Relaxed surfaces of Cu2ZnSnS4 (Pmn21)

Miller indices refer to the conventional cell with roughly a = 7.7 Å, b = 6.7 Å, c = 6.4 Å. A slab's termination, or an adsorbate's site, needn't be the most stable one. Unless it was free, the lattice is the bulk crystal's, which may come from another functional.

A (010) slab (8 Cu, 16 S, 4 Sn and 4 Zn atoms), relaxed in r2SCAN:
32
Lattice="6.3039 0 0 0 7.6068 0 0 0 25.4547" pbc="T T F"
S 0.842 1.954 7.081
S 0.842 5.653 7.081
Cu 2.935 1.916 7.765
Cu 2.935 5.691 7.765
S 4.039 3.803 8.223
Sn 0.091 0 8.284
S 3.929 0 8.287
Zn 0.115 3.803 8.294
Zn 3.189 0 10.526
Sn 3.188 3.803 10.527
S 0.849 0 10.606
S 0.749 3.803 10.557
Cu 0.016 1.902 11.6
Cu 0.016 5.705 11.6
S 4.035 1.848 11.708
S 4.035 5.758 11.708
S 0.883 1.955 13.747
S 0.883 5.652 13.747
Cu 3.168 1.901 13.855
Cu 3.168 5.705 13.855
S 4.001 3.803 14.849
Sn 0.036 0 14.928
S 3.901 0 14.897
Zn 0.037 3.803 14.928
S 0.887 0 17.231
Zn 3.267 0 17.161
S 0.777 3.803 17.168
Sn 3.243 3.803 17.171
Cu 6.087 1.887 17.69
Cu 6.087 5.72 17.69
S 3.994 1.85 18.374
S 3.994 5.757 18.374

A (110) slab (12 Cu, 24 S, 6 Sn and 6 Zn atoms), relaxed in r2SCAN:
48
Lattice="6.3039 0 0 0 10.0814 0 0 0 28.5799" pbc="T T F"
S 3.984 10.053 7.064
S 0.875 7.86 7.59
Zn 6.122 9.848 7.749
Cu 2.998 8.326 8.089
S 3.949 3.727 8.325
S 0.769 1.52 8.83
Sn 3.235 1.51 8.806
Cu 6.009 3.47 9.023
S 3.91 7.124 9.723
Sn 0.054 7.153 9.767
Cu 3.243 4.934 10.108
S 0.931 4.923 10.168
Cu 0.01 0.73 10.866
S 4.027 0.727 11.001
Zn 3.191 8.646 11.364
S 0.845 8.726 11.449
S 4.02 4.247 12.156
Zn 0.06 4.305 12.269
S 0.887 2.124 12.521
Cu 3.177 2.147 12.608
Cu 0.019 7.919 13.446
S 4.035 8.026 13.468
S 0.761 5.797 13.918
Sn 3.204 5.77 13.868
Sn 0.052 1.442 14.712
S 3.913 1.414 14.662
S 0.883 9.267 15.112
Cu 3.171 9.374 15.134
Cu 0.025 5.064 15.972
S 4.039 5.088 16.059
Zn 3.212 2.906 16.311
S 0.868 2.965 16.423
S 3.997 8.567 17.131
Zn 0.039 8.647 17.216
S 0.875 6.485 17.579
Cu 3.162 6.482 17.714
S 4.083 2.288 18.412
Cu 0.091 2.277 18.472
Sn 3.206 0.059 18.813
S 0.758 0.088 18.857
Cu 2.857 3.742 19.557
Sn 0.083 5.702 19.774
S 3.921 5.691 19.75
S 0.797 3.484 20.255
Cu 6.15 8.967 20.491
Zn 2.97 7.445 20.831
S 4.027 9.433 20.99
S 0.832 7.24 21.516
